Relaxed surfaces of YCu8 (R-3m)

Miller indices refer to the conventional cell with roughly a = 5.0 Å, c = 117.2 Å. A slab's termination, or an adsorbate's site, needn't be the most stable one. Unless it was free, the lattice is the bulk crystal's, which may come from another functional.

A (0001) slab (56 Cu and 7 Y atoms), relaxed in r2SCAN with the first 47 atoms held:
63
Lattice="5.0148 0 0 -2.5074 4.3429 0 0 0 52.5182" pbc="T T F"
Cu 1.247 0.72 11.884
Cu 3.767 0.72 11.884
Cu 2.507 2.902 11.884
Cu -1.232 2.184 13.926
Cu 1.232 2.184 13.926
Cu 0 4.317 13.926
Cu 0 0 14.022
Cu 2.507 1.448 15.822
Cu 0 1.452 16.137
Cu -1.25 3.617 16.137
Cu 1.25 3.617 16.137
Cu 0 0 18.196
Cu 0 2.895 18.197
Y 2.507 1.448 18.505
Cu 0 1.447 20.261
Cu -1.254 3.619 20.261
Cu 1.254 3.619 20.261
Cu 0 0 22.279
Cu 0 2.895 22.277
Y 2.507 1.448 22.362
Cu 0 1.448 24.302
Cu -1.253 3.619 24.302
Cu 1.253 3.619 24.302
Cu 0 0 26.313
Y 2.507 1.448 26.344
Cu 0 2.895 26.315
Cu 0 1.447 28.331
Cu -1.254 3.619 28.331
Cu 1.254 3.619 28.331
Cu 0 0 30.346
Y 2.507 1.448 30.345
Cu 0 2.895 30.345
Cu 0 1.448 32.359
Cu -1.253 3.619 32.359
Cu 1.253 3.619 32.359
Y 2.507 1.448 34.346
Cu 0 0 34.375
Cu 0 2.895 34.377
Cu 0 1.447 36.388
Cu -1.254 3.619 36.388
Cu 1.254 3.619 36.388
Y 2.507 1.448 38.328
Cu 0 0 38.413
Cu 0 2.895 38.412
Cu 0 1.448 40.429
Cu -1.253 3.619 40.429
Cu 1.253 3.619 40.429
Cu 0 0 7.745
Cu 2.507 0.001 7.752
Cu 1.255 2.171 7.752
Cu 3.76 2.171 7.752
Cu 0 1.445 9.807
Cu 2.507 1.448 9.818
Cu -1.256 3.62 9.807
Cu 1.256 3.62 9.807
Cu 0 2.895 11.854
Cu 0 0 42.43
Cu 0 2.895 42.431
Y 2.507 1.448 42.453
Cu 0 1.448 44.454
Cu -1.254 3.619 44.454
Cu 1.254 3.619 44.454
Cu 2.507 1.448 45.138

A (0001) slab (56 Cu and 7 Y atoms), relaxed in r2SCAN with the first 46 atoms held:
63
Lattice="5.0148 0 0 -2.5074 4.3429 0 0 0 52.2591" pbc="T T F"
Cu 1.253 0.724 13.756
Cu 3.761 0.724 13.756
Cu 2.507 2.896 13.756
Cu 0 0 15.769
Cu 2.507 1.448 15.767
Y 0 2.895 15.798
Cu 1.254 0.724 17.785
Cu 3.761 0.724 17.785
Cu 2.507 2.895 17.785
Cu 0 0 19.799
Cu 2.507 1.448 19.8
Y 0 2.895 19.799
Cu 1.253 0.724 21.813
Cu 3.761 0.724 21.813
Cu 2.507 2.896 21.813
Cu 0 0 23.831
Cu 2.507 1.448 23.829
Y 0 2.895 23.8
Cu 1.254 0.724 25.842
Cu 3.761 0.724 25.842
Cu 2.507 2.895 25.842
Y 0 2.895 27.782
Cu 0 0 27.866
Cu 2.507 1.448 27.867
Cu 1.253 0.724 29.883
Cu 3.762 0.724 29.883
Cu 2.507 2.896 29.883
Y 0 2.895 31.639
Cu 0 0 31.949
Cu 2.507 1.448 31.947
Cu 1.257 0.726 34.007
Cu 3.758 0.726 34.007
Cu 2.507 2.891 34.007
Cu 0 2.895 34.322
Cu 0 0 36.122
Cu 2.507 0.026 36.219
Cu 1.276 2.159 36.219
Cu 3.739 2.159 36.219
Cu 0 1.44 38.26
Cu 2.507 1.448 38.3
Cu -1.26 3.623 38.26
Cu 1.26 3.623 38.26
Cu 0 2.895 40.317
Cu 1.247 0.72 40.356
Cu 3.767 0.72 40.356
Cu 2.507 2.902 40.356
Cu 0 0 7.738
Cu 2.507 1.448 7.738
Y 0 2.895 7.897
Cu 1.254 0.724 9.742
Cu 3.761 0.724 9.742
Cu 2.507 2.895 9.742
Cu 0 0 11.752
Cu 2.507 1.448 11.752
Y 0 2.895 11.753
Cu 0 0 42.424
Cu -1.252 2.173 42.411
Cu 1.252 2.173 42.411
Cu 0 4.341 42.411
Cu 0 1.448 44.472
Cu 2.507 1.448 44.469
Cu -1.253 3.619 44.472
Cu 1.253 3.619 44.472

A (0001) slab with H added as an adsorbate (56 Cu, 1 H and 7 Y atoms), relaxed in r2SCAN with the first 55 atoms held:
64
Lattice="5.0148 0 0 -2.5074 4.3429 0 0 0 52.5182" pbc="T T F"
Cu 2.507 1.448 6.13
Cu 0 1.448 6.814
Cu -1.254 3.619 6.814
Cu 1.254 3.619 6.814
Cu 0 0 8.838
Y 2.507 1.448 8.815
Cu 0 2.895 8.837
Cu 0 1.448 10.839
Cu -1.253 3.619 10.839
Cu 1.253 3.619 10.839
Cu 0 0 12.855
Y 2.507 1.448 12.94
Cu 0 2.895 12.857
Cu 0 1.447 14.88
Cu -1.254 3.619 14.88
Cu 1.254 3.619 14.88
Cu 0 0 16.893
Y 2.507 1.448 16.922
Cu 0 2.895 16.891
Cu 0 1.448 18.909
Cu -1.253 3.619 18.909
Cu 1.253 3.619 18.909
Cu 0 0 20.923
Y 2.507 1.448 20.923
Cu 0 2.895 20.923
Cu 0 1.447 22.937
Cu -1.254 3.619 22.937
Cu 1.254 3.619 22.937
Y 2.507 1.448 24.924
Cu 0 0 24.955
Cu 0 2.895 24.953
Cu 0 1.448 26.966
Cu -1.253 3.619 26.966
Cu 1.253 3.619 26.966
Y 2.507 1.448 28.906
Cu 0 0 28.989
Cu 0 2.895 28.991
Cu 0 1.447 31.007
Cu -1.254 3.619 31.007
Cu 1.254 3.619 31.007
Y 2.507 1.448 32.763
Cu 0 0 33.072
Cu 0 2.895 33.071
Cu 0 1.452 35.131
Cu -1.25 3.617 35.131
Cu 1.25 3.617 35.131
Cu 2.507 1.448 35.446
Cu 0 0 37.246
Cu -1.232 2.184 37.342
Cu 1.232 2.184 37.342
Cu 0 4.317 37.342
Cu 1.247 0.72 39.384
Cu 3.767 0.72 39.384
Cu 0 2.895 39.423
Cu 2.507 2.902 39.384
Cu -0.003 1.443 41.446
Cu 2.506 1.447 41.435
Cu -1.259 3.619 41.446
Cu 1.253 3.619 41.532
Cu 3.756 2.168 43.474
Cu 2.501 0 43.559
Cu 5.014 0 43.566
Cu 1.251 2.166 43.559
H 1.252 0.723 44.494

A (0001) slab with H added as an adsorbate (56 Cu, 1 H and 7 Y atoms), relaxed in r2SCAN with the first 55 atoms held:
64
Lattice="5.0148 0 0 -2.5074 4.3429 0 0 0 52.5182" pbc="T T F"
Cu 2.507 1.448 6.13
Cu 0 1.448 6.814
Cu -1.254 3.619 6.814
Cu 1.254 3.619 6.814
Cu 0 0 8.838
Y 2.507 1.448 8.815
Cu 0 2.895 8.837
Cu 0 1.448 10.839
Cu -1.253 3.619 10.839
Cu 1.253 3.619 10.839
Cu 0 0 12.855
Y 2.507 1.448 12.94
Cu 0 2.895 12.857
Cu 0 1.447 14.88
Cu -1.254 3.619 14.88
Cu 1.254 3.619 14.88
Cu 0 0 16.893
Y 2.507 1.448 16.922
Cu 0 2.895 16.891
Cu 0 1.448 18.909
Cu -1.253 3.619 18.909
Cu 1.253 3.619 18.909
Cu 0 0 20.923
Y 2.507 1.448 20.923
Cu 0 2.895 20.923
Cu 0 1.447 22.937
Cu -1.254 3.619 22.937
Cu 1.254 3.619 22.937
Y 2.507 1.448 24.924
Cu 0 0 24.955
Cu 0 2.895 24.953
Cu 0 1.448 26.966
Cu -1.253 3.619 26.966
Cu 1.253 3.619 26.966
Y 2.507 1.448 28.906
Cu 0 0 28.989
Cu 0 2.895 28.991
Cu 0 1.447 31.007
Cu -1.254 3.619 31.007
Cu 1.254 3.619 31.007
Y 2.507 1.448 32.763
Cu 0 0 33.072
Cu 0 2.895 33.071
Cu 0 1.452 35.131
Cu -1.25 3.617 35.131
Cu 1.25 3.617 35.131
Cu 2.507 1.448 35.446
Cu 0 0 37.246
Cu -1.232 2.184 37.342
Cu 1.232 2.184 37.342
Cu 0 4.317 37.342
Cu 1.247 0.72 39.384
Cu 3.767 0.72 39.384
Cu 0 2.895 39.423
Cu 2.507 2.902 39.384
Cu 2.507 1.448 41.39
Cu 0 1.448 41.476
Cu -1.254 3.619 41.476
Cu 1.254 3.619 41.476
Cu 0 0 43.507
Cu 2.507 0.006 43.537
Cu 1.258 2.169 43.537
Cu 3.756 2.169 43.537
H 2.507 1.448 44.485

A (0001) slab with H added as an adsorbate (56 Cu, 1 H and 7 Y atoms), relaxed in r2SCAN with the first 56 atoms held:
64
Lattice="5.0148 0 0 -2.5074 4.3429 0 0 0 52.5182" pbc="T T F"
Cu 0 0 6.492
Cu 2.507 0.001 6.5
Cu 1.255 2.171 6.5
Cu 3.76 2.171 6.5
Cu 0 1.444 8.554
Cu 2.507 1.448 8.567
Cu -1.257 3.621 8.554
Cu 1.257 3.621 8.554
Cu 1.247 0.72 10.634
Cu 3.767 0.72 10.634
Cu 0 2.895 10.595
Cu 2.507 2.902 10.634
Cu -1.232 2.184 12.676
Cu 1.232 2.184 12.676
Cu 0 4.317 12.676
Cu 0 0 12.772
Cu 2.507 1.448 14.572
Cu 0 1.452 14.887
Cu -1.25 3.617 14.887
Cu 1.25 3.617 14.887
Cu 0 0 16.946
Cu 0 2.895 16.947
Y 2.507 1.448 17.255
Cu 0 1.447 19.011
Cu -1.254 3.619 19.011
Cu 1.254 3.619 19.011
Cu 0 0 21.029
Cu 0 2.895 21.027
Y 2.507 1.448 21.112
Cu 0 1.448 23.052
Cu -1.253 3.619 23.052
Cu 1.253 3.619 23.052
Cu 0 0 25.063
Y 2.507 1.448 25.094
Cu 0 2.895 25.065
Cu 0 1.447 27.081
Cu -1.254 3.619 27.081
Cu 1.254 3.619 27.081
Cu 0 0 29.096
Y 2.507 1.448 29.095
Cu 0 2.895 29.095
Cu 0 1.448 31.109
Cu -1.253 3.619 31.109
Cu 1.253 3.619 31.109
Cu 0 0 33.125
Y 2.507 1.448 33.096
Cu 0 2.895 33.127
Cu 0 1.447 35.138
Cu -1.254 3.619 35.138
Cu 1.254 3.619 35.138
Y 2.507 1.448 37.078
Cu 0 0 37.163
Cu 0 2.895 37.162
Cu 0 1.448 39.179
Cu -1.253 3.619 39.179
Cu 1.253 3.619 39.179
Cu 0.024 0.014 41.173
Y 2.54 1.467 41.159
Cu -0.02 2.884 41.201
Cu 1.236 3.609 43.15
Cu -0.05 1.436 43.263
Cu -1.289 3.581 43.263
Cu 2.491 1.438 43.896
H 1.069 0.617 44.302

A (0001) slab with H added as an adsorbate (56 Cu, 1 H and 7 Y atoms), relaxed in r2SCAN with the first 55 atoms held:
64
Lattice="5.0148 0 0 -2.5074 4.3429 0 0 0 52.5182" pbc="T T F"
Cu 2.507 1.448 6.13
Cu 0 1.448 6.814
Cu -1.254 3.619 6.814
Cu 1.254 3.619 6.814
Cu 0 0 8.838
Y 2.507 1.448 8.815
Cu 0 2.895 8.837
Cu 0 1.448 10.839
Cu -1.253 3.619 10.839
Cu 1.253 3.619 10.839
Cu 0 0 12.855
Y 2.507 1.448 12.94
Cu 0 2.895 12.857
Cu 0 1.447 14.88
Cu -1.254 3.619 14.88
Cu 1.254 3.619 14.88
Cu 0 0 16.893
Y 2.507 1.448 16.922
Cu 0 2.895 16.891
Cu 0 1.448 18.909
Cu -1.253 3.619 18.909
Cu 1.253 3.619 18.909
Cu 0 0 20.923
Y 2.507 1.448 20.923
Cu 0 2.895 20.923
Cu 0 1.447 22.937
Cu -1.254 3.619 22.937
Cu 1.254 3.619 22.937
Y 2.507 1.448 24.924
Cu 0 0 24.955
Cu 0 2.895 24.953
Cu 0 1.448 26.966
Cu -1.253 3.619 26.966
Cu 1.253 3.619 26.966
Y 2.507 1.448 28.906
Cu 0 0 28.989
Cu 0 2.895 28.991
Cu 0 1.447 31.007
Cu -1.254 3.619 31.007
Cu 1.254 3.619 31.007
Y 2.507 1.448 32.763
Cu 0 0 33.072
Cu 0 2.895 33.071
Cu 0 1.452 35.131
Cu -1.25 3.617 35.131
Cu 1.25 3.617 35.131
Cu 2.507 1.448 35.446
Cu 0 0 37.246
Cu -1.232 2.184 37.342
Cu 1.232 2.184 37.342
Cu 0 4.317 37.342
Cu 1.247 0.72 39.384
Cu 3.767 0.72 39.384
Cu 0 2.895 39.423
Cu 2.507 2.902 39.384
Cu 2.506 1.448 41.447
Cu -0.002 1.444 41.457
Cu -1.258 3.621 41.474
Cu 1.256 3.622 41.457
Cu 2.505 0.003 43.522
Cu 5.011 0.002 43.529
Cu 1.249 2.174 43.522
Cu 3.757 2.172 43.522
H 1.267 2.164 45.022

A (0001) slab with S added as an adsorbate (56 Cu, 1 S and 7 Y atoms), relaxed in r2SCAN with the first 55 atoms held:
64
Lattice="5.0148 0 0 -2.5074 4.3429 0 0 0 52.5182" pbc="T T F"
Cu 2.507 1.448 6.13
Cu 0 1.448 6.814
Cu -1.254 3.619 6.814
Cu 1.254 3.619 6.814
Cu 0 0 8.838
Y 2.507 1.448 8.815
Cu 0 2.895 8.837
Cu 0 1.448 10.839
Cu -1.253 3.619 10.839
Cu 1.253 3.619 10.839
Cu 0 0 12.855
Y 2.507 1.448 12.94
Cu 0 2.895 12.857
Cu 0 1.447 14.88
Cu -1.254 3.619 14.88
Cu 1.254 3.619 14.88
Cu 0 0 16.893
Y 2.507 1.448 16.922
Cu 0 2.895 16.891
Cu 0 1.448 18.909
Cu -1.253 3.619 18.909
Cu 1.253 3.619 18.909
Cu 0 0 20.923
Y 2.507 1.448 20.923
Cu 0 2.895 20.923
Cu 0 1.447 22.937
Cu -1.254 3.619 22.937
Cu 1.254 3.619 22.937
Y 2.507 1.448 24.924
Cu 0 0 24.955
Cu 0 2.895 24.953
Cu 0 1.448 26.966
Cu -1.253 3.619 26.966
Cu 1.253 3.619 26.966
Y 2.507 1.448 28.906
Cu 0 0 28.989
Cu 0 2.895 28.991
Cu 0 1.447 31.007
Cu -1.254 3.619 31.007
Cu 1.254 3.619 31.007
Y 2.507 1.448 32.763
Cu 0 0 33.072
Cu 0 2.895 33.071
Cu 0 1.452 35.131
Cu -1.25 3.617 35.131
Cu 1.25 3.617 35.131
Cu 2.507 1.448 35.446
Cu 0 0 37.246
Cu -1.232 2.184 37.342
Cu 1.232 2.184 37.342
Cu 0 4.317 37.342
Cu 1.247 0.72 39.384
Cu 3.767 0.72 39.384
Cu 0 2.895 39.423
Cu 2.507 2.902 39.384
Cu 0 1.444 41.456
Cu 2.507 1.448 41.507
Cu -1.257 3.621 41.457
Cu 1.257 3.621 41.456
Cu 0 0 43.492
Cu 2.507 0.035 43.557
Cu 1.284 2.154 43.555
Cu 3.73 2.154 43.557
S 0 2.895 45.182

A (0001) slab with S added as an adsorbate (56 Cu, 1 S and 7 Y atoms), relaxed in r2SCAN with the first 56 atoms held:
64
Lattice="5.0148 0 0 -2.5074 4.3429 0 0 0 52.5182" pbc="T T F"
Cu 0 0 6.492
Cu 2.507 0.001 6.5
Cu 1.255 2.171 6.5
Cu 3.76 2.171 6.5
Cu 0 1.444 8.554
Cu 2.507 1.448 8.567
Cu -1.257 3.621 8.554
Cu 1.257 3.621 8.554
Cu 1.247 0.72 10.634
Cu 3.767 0.72 10.634
Cu 0 2.895 10.595
Cu 2.507 2.902 10.634
Cu -1.232 2.184 12.676
Cu 1.232 2.184 12.676
Cu 0 4.317 12.676
Cu 0 0 12.772
Cu 2.507 1.448 14.572
Cu 0 1.452 14.887
Cu -1.25 3.617 14.887
Cu 1.25 3.617 14.887
Cu 0 0 16.946
Cu 0 2.895 16.947
Y 2.507 1.448 17.255
Cu 0 1.447 19.011
Cu -1.254 3.619 19.011
Cu 1.254 3.619 19.011
Cu 0 0 21.029
Cu 0 2.895 21.027
Y 2.507 1.448 21.112
Cu 0 1.448 23.052
Cu -1.253 3.619 23.052
Cu 1.253 3.619 23.052
Cu 0 0 25.063
Y 2.507 1.448 25.094
Cu 0 2.895 25.065
Cu 0 1.447 27.081
Cu -1.254 3.619 27.081
Cu 1.254 3.619 27.081
Cu 0 0 29.096
Y 2.507 1.448 29.095
Cu 0 2.895 29.095
Cu 0 1.448 31.109
Cu -1.253 3.619 31.109
Cu 1.253 3.619 31.109
Cu 0 0 33.125
Y 2.507 1.448 33.096
Cu 0 2.895 33.127
Cu 0 1.447 35.138
Cu -1.254 3.619 35.138
Cu 1.254 3.619 35.138
Y 2.507 1.448 37.078
Cu 0 0 37.163
Cu 0 2.895 37.162
Cu 0 1.448 39.179
Cu -1.253 3.619 39.179
Cu 1.253 3.619 39.179
Cu 0.021 0.012 41.184
Y 2.529 1.46 41.171
Cu -0.006 2.892 41.204
Cu -0.021 1.504 43.232
Cu -1.215 3.573 43.232
Cu 1.306 3.649 43.183
Cu 2.6 1.501 44.016
S 0.903 0.521 44.986

A (0001) slab with S added as an adsorbate (56 Cu, 1 S and 7 Y atoms), relaxed in r2SCAN with the first 55 atoms held:
64
Lattice="5.0148 0 0 -2.5074 4.3429 0 0 0 52.5182" pbc="T T F"
Cu 2.507 1.448 6.13
Cu 0 1.448 6.814
Cu -1.254 3.619 6.814
Cu 1.254 3.619 6.814
Cu 0 0 8.838
Y 2.507 1.448 8.815
Cu 0 2.895 8.837
Cu 0 1.448 10.839
Cu -1.253 3.619 10.839
Cu 1.253 3.619 10.839
Cu 0 0 12.855
Y 2.507 1.448 12.94
Cu 0 2.895 12.857
Cu 0 1.447 14.88
Cu -1.254 3.619 14.88
Cu 1.254 3.619 14.88
Cu 0 0 16.893
Y 2.507 1.448 16.922
Cu 0 2.895 16.891
Cu 0 1.448 18.909
Cu -1.253 3.619 18.909
Cu 1.253 3.619 18.909
Cu 0 0 20.923
Y 2.507 1.448 20.923
Cu 0 2.895 20.923
Cu 0 1.447 22.937
Cu -1.254 3.619 22.937
Cu 1.254 3.619 22.937
Y 2.507 1.448 24.924
Cu 0 0 24.955
Cu 0 2.895 24.953
Cu 0 1.448 26.966
Cu -1.253 3.619 26.966
Cu 1.253 3.619 26.966
Y 2.507 1.448 28.906
Cu 0 0 28.989
Cu 0 2.895 28.991
Cu 0 1.447 31.007
Cu -1.254 3.619 31.007
Cu 1.254 3.619 31.007
Y 2.507 1.448 32.763
Cu 0 0 33.072
Cu 0 2.895 33.071
Cu 0 1.452 35.131
Cu -1.25 3.617 35.131
Cu 1.25 3.617 35.131
Cu 2.507 1.448 35.446
Cu 0 0 37.246
Cu -1.232 2.184 37.342
Cu 1.232 2.184 37.342
Cu 0 4.317 37.342
Cu 1.247 0.72 39.384
Cu 3.767 0.72 39.384
Cu 0 2.895 39.423
Cu 2.507 2.902 39.384
Cu 0 1.439 41.435
Cu 2.507 1.447 41.468
Cu -1.263 3.611 41.477
Cu 1.263 3.611 41.477
Cu 1.278 2.179 43.545
Cu 3.737 2.179 43.545
Cu 0 4.337 43.523
Cu 2.507 4.306 43.552
S 0 1.443 45.183
